Relaxed structures from a DFT study of Si on Hf's site in a stack of amorphous HfO2 between TaN(001) electrodes

They can include metastable forms and reference structures, such as a clean host or a free molecule. Learned potentials proposed many of the starting structures, and made any amorphous part.

A periodic cell (Hf56N65O114SiTa65), relaxed in r2SCAN:
301
Lattice="11.2093 0 0 0 11.2093 0 0.0931 0.4669 27.5963" pbc="T T T"
Ta 7.037 1.614 0.041
Ta 8.583 4.025 0.009
N 10.962 4.535 0.034
Ta 6.327 5.65 0.083
N 8.401 6.289 0.069
Ta 10.505 6.945 0.07
Ta 8.208 8.54 0.064
Ta 0.998 9.32 0.077
Ta 9.772 10.9 0.081
N 0.704 0.262 0.205
Ta 2.983 0.728 0.157
N 9.29 1.955 0.207
Ta 0.326 2.38 0.224
Ta 4.697 3.137 0.152
Ta 1.951 4.82 0.162
Ta 3.55 7.532 0.202
N 5.776 8.049 0.156
Ta 5.367 10.43 0.189
N 7.586 10.653 0.198
N 3.277 9.763 0.26
Ta 1.566 7.229 2.012
Ta 2.304 2.946 2.135
N 8.87 4.225 2.083
Ta 3.963 5.489 2.082
N 7.926 8.343 2.091
Ta 4.966 1.136 2.235
Ta 6.713 3.692 2.167
N 6.189 5.863 2.215
N 10.605 6.732 2.242
Ta 10.117 8.921 2.217
N 9.665 11.217 2.244
N 2.696 0.815 2.266
Ta 9.148 2.139 2.321
N 0.172 2.327 2.333
N 4.498 3.326 2.307
Ta 8.395 6.271 2.264
N 1.193 9.266 2.326
N 5.544 10.187 2.26
Ta 0.594 0.106 2.416
N 7.13 1.466 2.424
Ta 10.95 4.55 2.432
N 1.837 5.112 2.411
N 3.67 7.688 2.409
Ta 3.338 9.884 2.449
Ta 7.685 10.484 2.391
Ta 5.827 8.032 2.452
N 6.769 3.88 4.349
Ta 8.954 4.165 4.35
N 4.183 5.33 4.303
Ta 7.95 8.494 4.315
Ta 2.804 0.562 4.404
Ta 0.161 2.61 4.424
Ta 6.228 6.023 4.423
Ta 10.499 6.639 4.411
N 1.512 7.229 4.381
Ta 5.351 10.168 4.431
Ta 9.844 10.96 4.442
N 4.898 1.093 4.539
N 9.24 1.892 4.513
N 2.369 2.893 4.472
Ta 1.048 9.461 4.519
N 0.666 0.478 4.601
Ta 4.705 3.239 4.566
Ta 2.066 5.108 4.578
N 8.38 6.324 4.603
Ta 3.765 7.5 4.563
N 10.145 8.786 4.557
N 7.557 10.664 4.642
Ta 7.021 1.65 4.67
N 11.113 4.671 4.705
N 5.842 8.142 4.746
N 3.22 9.644 4.709
N 8.006 8.418 6.422
N 8.758 4.274 6.543
N 2.873 0.859 6.571
N 0.133 2.361 6.597
Ta 6.717 3.604 6.6
N 1.828 4.913 6.65
Ta 3.992 5.564 6.595
N 6.243 5.811 6.632
N 10.644 6.739 6.639
Ta 9.177 2.13 6.686
N 4.434 3.414 6.661
Ta 1.657 7.065 6.677
N 3.697 7.799 6.726
N 1.048 9.197 6.674
N 5.393 10.251 6.711
N 9.716 11.091 6.706
Ta 0.798 0.204 6.804
N 7.184 1.345 6.83
Ta 5.001 1.233 6.869
Ta 2.262 2.853 6.876
Ta 10.882 4.53 6.936
Ta 8.404 6.377 6.945
Ta 5.916 8.042 6.893
Ta 10.045 8.886 6.915
Ta 3.182 9.922 6.893
Ta 7.57 10.433 7.029
Ta 2.872 0.674 8.841
N 9.3 2.015 8.838
Ta 0.256 2.564 8.824
Ta 4.721 3.176 8.78
N 6.786 3.809 8.784
Ta 1.97 5.107 8.777
N 4.111 5.429 8.791
Ta 6.218 5.97 8.849
Ta 10.543 6.909 8.845
N 1.565 7.226 8.784
Ta 0.903 9.333 8.849
Ta 8.988 4.176 8.859
Ta 3.878 7.623 8.863
Ta 9.882 11.102 8.899
N 0.731 0.391 9.003
Ta 7.101 1.703 9.007
Ta 5.431 9.988 8.959
N 2.516 2.899 9.083
Ta 7.911 8.41 9.077
N 3.135 9.699 9.11
N 5.059 0.958 9.163
N 11.097 4.778 9.176
N 10.001 8.974 9.223
N 8.422 6.311 9.299
N 7.645 10.656 9.268
N 5.898 7.967 9.676
O 6.955 1.872 10.902
O 1.964 5.045 10.913
O 9.914 0.261 11.04
O 3.105 0.751 10.978
O 0.426 2.723 10.957
O 4.626 3.183 10.987
O 9.167 4.272 10.953
O 6.278 5.694 11.025
O 10.692 6.878 11.028
O 3.59 7.598 10.957
O 0.907 9.143 11.018
O 4.955 9.951 11.147
Hf 2.609 2.812 11.251
Hf 8.496 10.087 11.388
Hf 5.354 0.883 11.504
Hf 11.062 4.8 11.49
Hf 8.219 6.023 11.507
Hf 2.877 9.695 11.474
Si 10.689 8.472 11.695
Hf 5.606 7.758 11.765
Hf 2.789 6.288 12.431
O 6.9 11.022 12.385
Hf 10.852 1.466 12.5
Hf 5.409 4.211 12.7
O 4.717 6.131 12.843
O 7.42 7.474 12.8
O 1.828 1.913 12.928
O 3.132 4.133 12.974
O 9.636 5.637 13.043
O 2.458 8.223 12.967
O 7.36 4.404 13.101
O 8.998 1.873 13.237
O 10.871 3.529 13.219
O 1.024 5.607 13.247
O 5.187 2.04 13.268
O 3.155 10.603 13.257
O 10.892 8.135 13.373
O 0.211 10.999 13.392
O 8.73 9.821 13.52
O 5.242 8.608 13.714
Hf 7.756 0.449 14.131
Hf 8.969 3.78 14.099
Hf 1.567 3.626 14.249
Hf 2.22 0.598 14.642
Hf 10.913 6.423 14.573
Hf 7.219 8.47 14.566
Hf 3.438 8.86 14.622
Hf 10.506 9.767 14.68
O 0.467 1.88 14.832
O 5.322 4.231 14.912
O 2.949 6.932 15.122
O 7.084 1.981 15.248
O 1.607 9.888 15.229
O 6.576 10.282 15.22
Hf 4.964 2.224 15.329
O 2.944 2.651 15.327
O 4.129 0.313 15.426
O 9.348 0.269 15.361
O 9.46 5.343 15.532
O 0.84 4.946 15.739
O 6.669 7.008 15.746
O 8.918 8.769 15.863
O 0.401 7.66 16.011
O 9.374 2.864 16.066
Hf 10.85 1.333 16.539
Hf 5.925 5.392 16.461
O 3.626 9.267 16.728
O 10.883 10.378 16.694
Hf 2.181 6.149 16.794
Hf 5.397 10.597 16.942
O 1.681 0.929 16.982
O 5.622 1.459 17.161
O 7.065 3.913 17.227
O 4.094 5.627 17.186
Hf 1.24 9.216 17.179
Hf 7.727 1.889 17.294
Hf 10.095 4.519 17.32
O 0.311 3.063 17.54
Hf 9.032 9.826 17.587
O 7.352 10.951 17.597
O 9.476 0.788 18.039
O 2.189 7.619 18.082
O 4.075 3.14 18.22
Hf 2.049 2.422 18.318
O 5.651 8.887 18.261
O 8.765 5.634 18.438
O 11.227 5.924 18.481
O 2.216 4.726 18.617
O 10.8 8.718 18.579
O 9.173 3.183 18.66
O 6.138 5.775 18.721
O 4.355 11.043 18.684
O 8.218 8.365 18.752
Hf 3.708 8.955 18.884
O 1.898 10.008 18.98
O 6.877 2.289 19.227
Hf 4.927 1.612 19.32
Hf 7.475 4.295 19.35
Hf 4.225 5.006 19.262
Hf 9.707 7.148 19.429
O 0.704 1.576 19.644
O 4.18 7.127 19.605
Hf 6.409 7.69 19.724
Hf 9.9 1.594 19.905
O 3.047 2.016 20.19
Hf 1.247 5.648 20.175
O 10.307 10.781 20.301
Hf 0.721 9.621 20.513
O 5.436 3.93 20.669
O 8.304 0.716 20.779
O 7.962 6.629 20.77
O 1.62 7.647 20.894
O 0.714 3.918 21
O 10.577 6.004 21.048
O 4.165 9.24 20.972
O 7.029 9.256 21.04
O 5.522 0.853 21.113
O 8.37 3.532 21.064
O 3.167 5.344 21.059
O 10.187 8.528 21.139
O 5.582 6.879 21.523
Hf 1.519 1.944 21.565
Hf 8.815 10.159 21.665
O 10.583 2.038 21.842
Hf 3.532 7.417 21.843
O 1.592 10.939 21.805
Hf 7.128 1.895 21.885
Hf 10.056 4.181 22.037
Hf 5.546 10.251 22.148
Hf 4.538 4.257 22.573
Hf 7.194 6.895 22.708
O 2.845 3.078 22.817
Hf 10.416 7.309 22.787
O 7.132 11.281 22.941
O 9.113 5.764 23.152
O 8.67 8.445 23.199
O 9.81 11.051 23.194
O 5.795 2.602 23.303
O 2.616 8.663 23.328
O 8.632 2.695 23.428
O 6.446 5.073 23.358
O 3.869 6.042 23.39
O 4.191 11.13 23.436
O 5.885 8.553 23.461
O 0.752 6.359 23.638
O 1.171 1.34 23.687
O 11.121 3.764 23.656
Hf 2.285 10.688 23.82
O 11.188 8.876 23.9
Hf 10.345 1.693 24.052
Hf 7.359 3.783 24.728
Hf 2.254 2.92 24.835
Hf 9.544 9.754 24.829
Hf 5.23 1.212 24.901
O 4.201 3.784 24.893
Hf 1.488 7.867 25.025
Hf 11.061 5.047 25.272
O 3.061 1.174 25.39
Hf 4.192 5.783 25.409
O 7.101 1.903 25.51
Hf 5.819 8.612 25.483
O 9.829 0.487 25.616
O 9.091 4.459 25.576
O 1.995 5.191 25.584
O 6.111 6.568 25.57
O 3.709 7.839 25.614
O 1.644 9.879 25.576
O 10.728 7 25.662
O 7.817 9.015 25.651
O 5.496 10.588 25.709
O 0.363 2.859 25.757
N 6.628 4.161 26.705
N 10.326 9.393 26.739
N 5.021 1.668 26.917
N 1.583 7.522 27.324
N 2.601 3.247 27.416
N 4.209 5.775 27.509

A periodic cell (Hf56N65O114SiTa65), relaxed in r2SCAN:
301
Lattice="11.2093 0 0 0 11.2093 0 0.0931 0.4669 27.5963" pbc="T T T"
Ta 7.038 1.611 0.04
Ta 8.585 4.021 0.009
N 10.965 4.53 0.034
Ta 6.328 5.646 0.087
N 8.405 6.286 0.065
Ta 10.509 6.939 0.069
Ta 8.209 8.537 0.06
Ta 1.004 9.318 0.076
Ta 9.773 10.897 0.081
N 0.706 0.259 0.209
Ta 2.99 0.726 0.151
N 9.29 1.946 0.209
Ta 0.325 2.377 0.224
Ta 4.701 3.134 0.154
Ta 1.952 4.815 0.166
Ta 3.554 7.528 0.207
N 5.775 8.045 0.159
Ta 5.369 10.422 0.189
N 7.587 10.648 0.2
N 3.276 9.76 0.262
Ta 1.557 7.23 2.014
Ta 2.293 2.948 2.142
N 8.885 4.217 2.083
Ta 3.964 5.488 2.084
N 7.928 8.332 2.087
Ta 4.965 1.132 2.236
Ta 6.713 3.69 2.178
N 6.181 5.86 2.226
N 10.596 6.725 2.249
Ta 10.11 8.912 2.211
N 2.699 0.817 2.257
Ta 9.133 2.131 2.32
N 0.16 2.321 2.331
N 4.495 3.323 2.314
Ta 8.383 6.257 2.253
N 1.18 9.263 2.337
N 5.533 10.184 2.263
N 9.666 11.195 2.259
Ta 0.601 0.102 2.418
N 7.122 1.458 2.425
Ta 10.962 4.551 2.44
N 1.845 5.121 2.421
N 3.664 7.681 2.422
Ta 7.673 10.475 2.393
Ta 5.828 8.027 2.466
Ta 3.329 9.879 2.451
Ta 8.948 4.164 4.35
N 4.158 5.33 4.327
Ta 7.926 8.492 4.314
Ta 2.803 0.562 4.396
Ta 0.161 2.609 4.422
N 6.764 3.884 4.362
Ta 6.213 6.025 4.431
Ta 10.507 6.634 4.429
N 1.502 7.223 4.386
Ta 5.343 10.156 4.436
N 4.892 1.083 4.545
N 9.235 1.894 4.503
N 2.367 2.884 4.477
N 10.131 8.78 4.541
Ta 1.032 9.455 4.535
Ta 9.845 10.953 4.462
N 0.668 0.481 4.588
Ta 4.692 3.236 4.577
Ta 2.039 5.097 4.593
N 8.373 6.323 4.582
Ta 3.753 7.502 4.588
N 7.546 10.664 4.644
Ta 7.006 1.653 4.669
N 11.098 4.664 4.719
N 3.205 9.642 4.707
N 5.835 8.134 4.783
N 8 8.405 6.412
N 2.857 0.848 6.568
N 0.104 2.357 6.597
Ta 6.709 3.596 6.612
N 8.758 4.263 6.564
Ta 3.994 5.56 6.621
N 6.238 5.812 6.644
N 10.642 6.738 6.649
Ta 9.132 2.117 6.668
N 4.421 3.395 6.688
N 1.831 4.887 6.676
Ta 1.652 7.052 6.682
N 3.712 7.806 6.737
N 1.034 9.189 6.695
N 5.371 10.23 6.717
N 9.706 11.092 6.682
Ta 0.779 0.204 6.78
N 7.139 1.343 6.833
Ta 4.975 1.213 6.9
Ta 2.245 2.827 6.899
Ta 8.409 6.374 6.922
Ta 10.038 8.883 6.918
Ta 3.15 9.923 6.885
Ta 10.883 4.519 6.958
Ta 5.911 8.032 6.981
Ta 7.574 10.423 7.006
N 9.262 2.002 8.816
Ta 0.223 2.512 8.832
Ta 4.663 3.16 8.831
N 6.761 3.791 8.795
Ta 1.968 5.123 8.812
N 4.101 5.411 8.834
N 1.543 7.214 8.825
Ta 2.834 0.686 8.864
Ta 9.005 4.162 8.905
Ta 6.193 5.923 8.863
Ta 10.529 6.843 8.935
Ta 3.805 7.613 8.872
Ta 0.865 9.293 8.862
Ta 9.789 11.074 8.877
N 0.666 0.326 8.973
Ta 7.079 1.698 9.02
Ta 5.386 10.054 8.95
N 2.461 2.897 9.124
Ta 7.931 8.413 9.076
N 3.109 9.702 9.095
N 5.011 0.972 9.169
N 11.125 4.702 9.189
N 8.386 6.281 9.207
N 9.994 8.93 9.226
N 7.579 10.643 9.258
N 5.882 7.996 9.421
O 6.92 1.828 10.909
O 2.008 5.119 10.91
O 9.752 0.307 10.975
O 3.038 0.726 11.001
O 0.327 2.591 10.97
O 4.606 3.14 11.025
O 9.146 4.208 10.964
O 6.379 5.79 10.973
O 10.462 6.651 10.972
O 3.643 7.637 10.961
O 0.974 9.137 10.97
O 4.973 9.977 11.081
Hf 2.468 2.932 11.373
Hf 8.365 10.144 11.402
Hf 8.425 6.067 11.476
Hf 2.929 9.759 11.49
Hf 5.261 0.952 11.559
Hf 11.139 4.694 11.605
Hf 5.695 7.741 11.676
Si 10.814 9.109 11.973
O 6.773 11.037 12.447
Hf 10.814 1.368 12.505
Hf 2.827 6.353 12.454
Hf 5.418 4.218 12.716
O 7.528 7.539 12.748
O 4.785 6.164 12.768
O 0.08 10.564 12.82
O 3.246 4.219 13.009
O 2.468 8.291 12.96
O 1.761 1.847 13.061
O 7.349 4.378 13.133
O 9.665 5.549 13.104
O 8.969 1.771 13.285
O 1.02 5.712 13.255
O 3.27 10.642 13.297
O 5.174 2.066 13.35
O 10.842 3.381 13.414
O 10.841 8.253 13.484
O 8.714 9.992 13.54
O 5.286 8.575 13.617
Hf 1.593 3.755 14.091
Hf 8.941 3.753 14.149
Hf 7.617 0.495 14.172
Hf 7.261 8.468 14.532
Hf 10.875 6.491 14.589
Hf 3.504 8.862 14.598
Hf 2.305 0.628 14.714
O 0.115 0.909 14.672
Hf 10.485 10.004 14.698
O 5.31 4.293 14.951
O 3.035 6.912 15.038
O 1.602 9.891 15.167
O 7.058 2.088 15.264
O 2.872 2.659 15.293
O 6.536 10.218 15.262
Hf 4.929 2.323 15.441
O 4.182 0.375 15.511
O 9.431 5.364 15.567
O 0.83 4.999 15.7
O 6.702 7.04 15.73
O 9.017 11.433 15.682
O 9.034 8.735 15.77
O 9.446 2.836 16.04
O 0.549 7.581 16.077
Hf 5.97 5.427 16.48
Hf 10.836 1.319 16.58
Hf 2.197 6.18 16.726
O 3.609 9.277 16.704
O 10.897 10.379 16.71
O 1.686 0.958 16.915
Hf 5.417 10.59 16.98
Hf 1.267 9.202 17.137
O 5.685 1.451 17.192
O 7.084 3.896 17.232
O 4.133 5.674 17.19
Hf 7.775 1.832 17.269
Hf 10.141 4.539 17.297
O 0.372 3.083 17.423
Hf 9.02 9.831 17.522
O 7.333 10.93 17.72
O 9.536 0.749 18.091
O 4.113 3.134 18.111
O 2.228 7.613 18.088
Hf 2.083 2.463 18.268
O 5.635 8.868 18.255
O 8.798 5.62 18.445
O 11.244 5.927 18.485
O 9.219 3.162 18.605
O 2.24 4.718 18.595
O 10.797 8.735 18.573
O 6.175 5.774 18.727
O 8.213 8.336 18.693
O 4.344 11.053 18.695
Hf 3.703 8.944 18.889
O 1.902 10.013 18.952
O 6.925 2.267 19.24
Hf 4.243 5.019 19.236
Hf 4.956 1.624 19.295
Hf 7.509 4.271 19.312
Hf 9.716 7.164 19.416
O 0.713 1.65 19.601
O 4.205 7.119 19.615
Hf 6.429 7.695 19.721
Hf 9.903 1.626 19.931
O 3.073 2.082 20.14
Hf 1.268 5.663 20.154
O 10.361 10.824 20.365
Hf 0.739 9.63 20.492
O 5.456 3.912 20.643
O 8.319 0.71 20.79
O 7.995 6.665 20.782
O 1.647 7.652 20.889
O 8.448 3.502 21.02
O 0.741 3.94 21.003
O 3.193 5.341 21.045
O 10.604 6.018 21.045
O 4.179 9.235 20.969
O 7.047 9.27 21.027
O 5.523 0.858 21.098
O 10.203 8.539 21.127
Hf 1.549 1.953 21.531
O 5.605 6.875 21.527
Hf 8.842 10.164 21.666
Hf 3.552 7.414 21.839
O 1.638 10.957 21.778
Hf 7.13 1.902 21.854
O 10.626 2.047 21.851
Hf 10.095 4.194 22.036
Hf 5.563 10.259 22.134
Hf 4.559 4.259 22.55
Hf 7.218 6.899 22.704
O 2.869 3.073 22.8
Hf 10.436 7.317 22.774
O 7.126 11.302 22.94
O 9.143 5.767 23.154
O 8.689 8.451 23.197
O 9.812 11.061 23.206
O 5.811 2.606 23.295
O 6.469 5.069 23.347
O 2.63 8.666 23.327
O 8.654 2.71 23.418
O 3.883 6.034 23.386
O 4.204 11.132 23.432
O 5.901 8.558 23.456
O 0.768 6.37 23.641
O 1.187 1.342 23.677
O 11.159 3.77 23.659
Hf 2.297 10.693 23.807
O 11.201 8.887 23.894
Hf 10.363 1.698 24.05
Hf 7.371 3.776 24.718
Hf 2.256 2.924 24.814
Hf 9.555 9.755 24.829
Hf 5.237 1.213 24.891
O 4.208 3.777 24.898
Hf 1.498 7.877 25.02
Hf 11.068 5.053 25.27
O 3.069 1.181 25.386
Hf 4.198 5.777 25.404
O 7.108 1.9 25.509
Hf 5.823 8.611 25.473
O 9.842 0.487 25.621
O 9.099 4.455 25.579
O 2.001 5.175 25.587
O 6.112 6.565 25.572
O 3.715 7.834 25.617
O 7.822 9.015 25.648
O 1.652 9.885 25.574
O 10.737 7.004 25.662
O 5.495 10.585 25.71
O 0.37 2.851 25.758
N 6.635 4.158 26.705
N 10.332 9.389 26.742
N 5.028 1.664 26.916
N 1.589 7.518 27.324
N 2.603 3.242 27.434
N 4.208 5.768 27.509

A periodic cell (Hf56N65O114SiTa65), relaxed in r2SCAN:
301
Lattice="11.2093 0 0 0 11.2093 0 0.0931 0.4669 27.5963" pbc="T T T"
Ta 7.047 1.59 0.038
Ta 8.59 3.991 0.006
N 10.96 4.513 0.016
N 8.406 6.26 0.05
Ta 10.502 6.917 0.05
Ta 8.207 8.516 0.036
Ta 2.99 0.707 0.141
Ta 1.948 4.784 0.149
Ta 6.336 5.621 0.085
N 5.784 8.03 0.147
Ta 0.996 9.296 0.059
Ta 9.774 10.874 0.068
N 0.703 0.233 0.205
N 9.296 1.925 0.21
Ta 0.332 2.354 0.212
Ta 4.711 3.117 0.151
Ta 3.556 7.518 0.195
N 3.277 9.745 0.244
Ta 5.38 10.402 0.188
N 7.594 10.633 0.184
Ta 1.593 7.199 1.999
Ta 2.329 2.914 2.121
N 8.864 4.197 2.082
Ta 3.969 5.467 2.09
N 7.918 8.319 2.058
N 2.709 0.786 2.247
Ta 4.97 1.107 2.232
Ta 6.722 3.657 2.17
N 6.205 5.828 2.221
Ta 8.417 6.261 2.249
N 10.629 6.689 2.202
Ta 10.109 8.878 2.177
Ta 9.177 2.103 2.331
N 0.198 2.292 2.321
N 4.509 3.302 2.314
N 1.183 9.243 2.287
N 5.529 10.15 2.267
N 9.674 11.146 2.258
Ta 0.621 0.091 2.43
N 7.145 1.437 2.435
Ta 10.945 4.506 2.415
N 1.827 5.073 2.371
N 3.692 7.667 2.406
Ta 3.338 9.86 2.426
Ta 7.664 10.445 2.385
Ta 5.842 7.991 2.462
N 4.17 5.284 4.311
N 1.51 7.194 4.337
Ta 7.96 8.438 4.298
Ta 2.799 0.521 4.39
Ta 0.187 2.559 4.407
N 6.776 3.84 4.383
Ta 8.954 4.125 4.35
Ta 6.212 5.993 4.425
Ta 10.518 6.597 4.383
Ta 5.408 10.113 4.44
N 4.909 1.024 4.528
N 9.258 1.859 4.524
N 2.39 2.841 4.465
Ta 2.051 5.051 4.525
N 10.149 8.76 4.478
Ta 1.041 9.418 4.48
Ta 9.871 10.932 4.467
N 0.684 0.438 4.637
Ta 4.727 3.168 4.58
N 8.383 6.277 4.61
Ta 3.756 7.475 4.568
N 7.595 10.62 4.626
Ta 7.026 1.598 4.674
N 11.107 4.61 4.692
N 3.249 9.618 4.687
N 5.856 8.09 4.777
N 8.026 8.377 6.381
N 10.646 6.712 6.544
N 2.892 0.766 6.564
N 0.128 2.391 6.636
N 8.824 4.256 6.569
N 1.871 4.861 6.61
Ta 3.996 5.536 6.593
N 6.243 5.779 6.629
Ta 1.68 7.04 6.627
N 1.034 9.18 6.603
Ta 9.146 2.089 6.697
N 4.457 3.376 6.666
Ta 6.764 3.589 6.66
N 3.772 7.758 6.722
Ta 0.758 0.208 6.836
N 7.201 1.21 6.81
N 5.428 10.187 6.765
N 9.753 11.061 6.754
Ta 5.018 1.166 6.857
Ta 2.292 2.777 6.884
Ta 10.931 4.601 6.939
Ta 10.057 8.817 6.904
Ta 3.142 9.841 6.87
Ta 8.397 6.369 6.951
Ta 5.958 8.013 7.004
Ta 7.706 10.329 7.109
Ta 10.608 6.685 8.741
Ta 1.042 9.348 8.735
Ta 2.844 0.68 8.842
N 9.317 1.989 8.776
Ta 0.298 2.423 8.842
Ta 4.737 3.149 8.79
Ta 1.932 5.044 8.762
N 4.102 5.39 8.769
Ta 6.261 5.856 8.849
N 1.574 7.171 8.771
Ta 3.801 7.575 8.846
Ta 7.078 1.668 8.919
N 6.799 3.776 8.904
Ta 8.952 4.2 8.884
Ta 5.4 10.02 8.979
Ta 9.832 10.928 9.034
N 0.686 0.319 9.059
N 5.009 0.954 9.131
N 2.54 2.876 9.1
N 3.226 9.711 9.139
N 11.092 4.552 9.208
N 7.587 10.696 9.213
N 5.852 7.918 9.409
Ta 7.873 8.37 9.359
N 8.447 6.341 9.453
N 9.453 9.212 10.573
O 7.001 1.443 10.922
O 1.964 5.012 10.905
O 10.815 6.844 10.913
O 3.579 7.62 10.94
O 0.918 9.169 10.938
O 3.057 0.751 10.981
O 0.447 2.68 10.996
O 9.134 4.186 10.966
O 6.128 5.671 11.007
O 9.8 0.497 11.094
O 4.653 3.099 11.054
O 4.959 9.957 11.131
Hf 2.574 2.869 11.269
Si 10.71 8.44 11.414
Hf 8.05 10.682 11.378
Hf 11.018 4.793 11.458
Hf 2.859 9.729 11.47
Hf 8.06 5.871 11.569
Hf 5.182 0.953 11.652
Hf 5.623 7.831 11.674
Hf 2.761 6.338 12.405
Hf 10.807 1.492 12.537
O 6.526 11.123 12.742
Hf 5.31 4.264 12.787
O 7.367 7.373 12.816
O 4.664 6.196 12.869
O 1.879 1.974 12.981
O 3.087 4.207 12.998
O 9.586 5.648 12.986
O 2.413 8.277 12.962
O 7.308 4.365 13.066
O 10.648 8.23 13.083
O 10.818 3.555 13.234
O 0.975 5.659 13.216
O 3.248 10.668 13.246
O 8.93 1.86 13.314
O 5.052 2.185 13.404
O 8.627 9.983 13.403
O 0.205 11.017 13.385
O 5.233 8.639 13.623
Hf 8.925 3.773 14.114
Hf 7.64 0.513 14.305
Hf 1.522 3.685 14.267
Hf 10.816 6.498 14.459
Hf 7.163 8.507 14.486
Hf 3.459 8.872 14.601
Hf 10.412 9.753 14.569
Hf 2.249 0.643 14.652
O 0.46 1.906 14.821
O 5.337 4.357 14.968
O 2.897 6.976 15.133
O 1.714 9.954 15.192
O 7.029 2.109 15.325
O 6.498 10.268 15.296
O 9.257 0.274 15.45
O 4.111 0.487 15.5
Hf 4.9 2.387 15.504
O 2.873 2.869 15.49
O 9.416 5.381 15.488
O 0.755 5.083 15.723
O 6.633 7.111 15.746
O 0.162 7.967 15.685
O 8.832 8.825 15.766
O 9.374 2.897 16.066
Hf 10.841 1.348 16.521
Hf 5.994 5.481 16.512
O 10.882 10.425 16.596
O 3.671 9.304 16.7
Hf 2.249 6.088 16.789
O 1.671 0.92 16.951
Hf 5.391 10.644 16.982
Hf 1.217 9.271 17.083
O 5.655 1.49 17.241
O 4.144 5.654 17.196
O 7.076 3.95 17.273
Hf 10.122 4.565 17.269
Hf 7.744 1.933 17.358
O 0.342 3.1 17.485
Hf 9.023 9.856 17.5
O 7.356 10.996 17.639
O 2.137 7.639 17.936
O 9.501 0.812 18.049
O 4.109 3.169 18.15
Hf 2.074 2.441 18.25
O 5.638 8.939 18.279
O 8.781 5.681 18.377
O 11.247 5.958 18.451
O 10.758 8.749 18.467
O 2.242 4.738 18.608
O 9.214 3.232 18.663
O 6.153 5.819 18.738
O 8.208 8.392 18.704
O 4.308 11.086 18.708
Hf 3.681 8.967 18.848
O 1.87 10.003 18.919
Hf 4.936 1.649 19.331
O 6.907 2.341 19.285
Hf 4.245 5.019 19.274
Hf 7.526 4.364 19.368
Hf 9.716 7.194 19.38
O 0.739 1.613 19.606
O 4.131 7.133 19.56
Hf 6.413 7.74 19.709
Hf 9.94 1.623 19.898
O 3.067 2.106 20.153
Hf 1.254 5.666 20.157
O 10.352 10.814 20.304
Hf 0.751 9.655 20.501
O 5.435 3.944 20.671
O 7.97 6.625 20.727
O 8.338 0.738 20.767
O 1.636 7.671 20.846
O 4.194 9.238 20.937
O 0.732 3.941 20.993
O 10.584 6.02 21.009
O 7.055 9.263 21.028
O 5.534 0.86 21.105
O 8.395 3.568 21.073
O 3.17 5.36 21.056
O 10.212 8.546 21.094
Hf 1.544 1.973 21.54
O 5.587 6.889 21.485
Hf 8.84 10.181 21.647
O 10.615 2.054 21.83
Hf 3.544 7.426 21.827
O 1.641 10.962 21.77
Hf 7.146 1.916 21.852
Hf 10.085 4.201 22.033
Hf 5.568 10.255 22.135
Hf 4.551 4.263 22.579
Hf 7.209 6.897 22.675
O 2.859 3.082 22.804
Hf 10.438 7.322 22.752
O 7.158 11.28 22.909
O 9.138 5.779 23.13
O 8.688 8.45 23.163
O 9.835 11.055 23.18
O 5.822 2.602 23.297
O 6.475 5.079 23.335
O 2.629 8.674 23.3
O 8.649 2.689 23.418
O 3.894 6.051 23.383
O 5.9 8.543 23.442
O 4.216 11.125 23.424
O 0.773 6.371 23.603
O 1.188 1.341 23.663
O 11.145 3.766 23.652
Hf 2.305 10.702 23.811
O 11.198 8.882 23.876
Hf 10.362 1.694 24.046
Hf 7.362 3.769 24.715
Hf 2.261 2.918 24.824
Hf 9.55 9.749 24.811
Hf 5.25 1.196 24.897
O 4.218 3.783 24.872
Hf 1.493 7.871 25.004
Hf 11.062 5.039 25.269
O 3.074 1.164 25.367
Hf 4.186 5.777 25.412
O 7.116 1.886 25.504
Hf 5.822 8.591 25.47
O 9.837 0.475 25.604
O 9.097 4.439 25.565
O 1.995 5.148 25.562
O 6.105 6.546 25.571
O 10.741 6.99 25.632
O 3.707 7.829 25.599
O 7.821 8.996 25.621
O 1.652 9.879 25.556
O 0.367 2.824 25.744
O 5.501 10.568 25.7
N 6.641 4.139 26.7
N 10.33 9.371 26.719
N 5.029 1.648 26.911
N 1.589 7.498 27.302
N 2.618 3.223 27.403
N 4.213 5.759 27.515
